Cubic Zr6RhNi from first principles

Zr6RhNi was derived from Nb6RhNi (Pm-3; itself a constructed crystal) by replacing Nb by Zr.

r2SCAN: meta-GGA DFT, gave the structure
HSE06: hybrid DFT, relaxed for itself
PBEsol: plane-wave DFT, relaxed for itself
MACE-MPA-0: machine-learned potential, relaxed for itself

Computing times, on virtual CPUs of a shared AMD EPYC server
Method | k-points | One run
r2SCAN | 8×8×8 | 47 s on 1 CPU
PBEsol | 8×8×8 | 36 s on 1 CPU
r2SCAN+rVV10 | 8×8×8 | 30 s on 1 CPU
HSE06 | 7×7×7 | 34 s on 8 CPUs
MACE-MPA-0 | n/a | under 1 s on 1 CPU
PBEsol+DMFT (w2dynamics) | 8×8×8 | not given
One run is the wall time to compute the 8-atom cell from scratch, at fixed geometry with those k-points, plus any analysis of its bands, orbitals and charges, which differs between methods. DMFT's k-points and times are for primitive cells, which can have fewer atoms, and one run covers its bands and all the iterations of its loop.

A machine-learned potential finds that this structure, once disturbed, distorts and gains at least 14 meV per atom. The properties listed below are for a state with no moment on Ni. HSE06 tends to make a metal's bands too wide and its moments too large, so a GGA is often nearer to measurement. The density of states is a broadened average over interpolated bands, and can be 20% or more from the value at the Fermi level itself.

The crystal is cubic (Pm-3). Its primitive cell in POSCAR format:
Zr6RhNi
1.0
5.4013 0 0
0 5.4013 0
0 0 5.4013
Ni Zr Rh
1 6 1
Direct
0 0 0
0.247 0 0.5
0.753 0 0.5
0.5 0.247 0
0.5 0.753 0
0 0.5 0.247
0 0.5 0.753
0.5 0.5 0.5

Formation energy (eV/atom): r2SCAN gives −0.189, HSE06 gives −0.171, PBEsol gives −0.215, MACE-MPA-0 gives −0.192
Volume per atom (Å³): r2SCAN gives 19.70, HSE06 gives 19.61, PBEsol gives 19.03, MACE-MPA-0 gives 19.91
Bulk modulus (GPa): MACE-MPA-0 gives 109
Density of states at E_F (states/eV per atom): r2SCAN gives 1.14, HSE06 gives 0.86, PBEsol gives 1.20
Highest phonon at Γ (cm⁻¹): HSE06 gives 235, PBEsol gives 245, MACE-MPA-0 gives 164

It has no band gap in r2SCAN, and the states at the Fermi level are mainly Zr d. It has none in HSE06 either. Dynamical mean-field theory (PBEsol+DMFT in w2dynamics; U = 8.5 eV and J = 0.93 eV on Ni d; U = 4.5 eV and J = 0.67 eV on Rh d) describes the paramagnet at 600 K. Such results depend on U and J. The paramagnet is a Fermi liquid. It has a mass enhancement of 1.0 and no large unscreened d moment.

At 0 K, PBEsol finds almost no stiffness against one strain.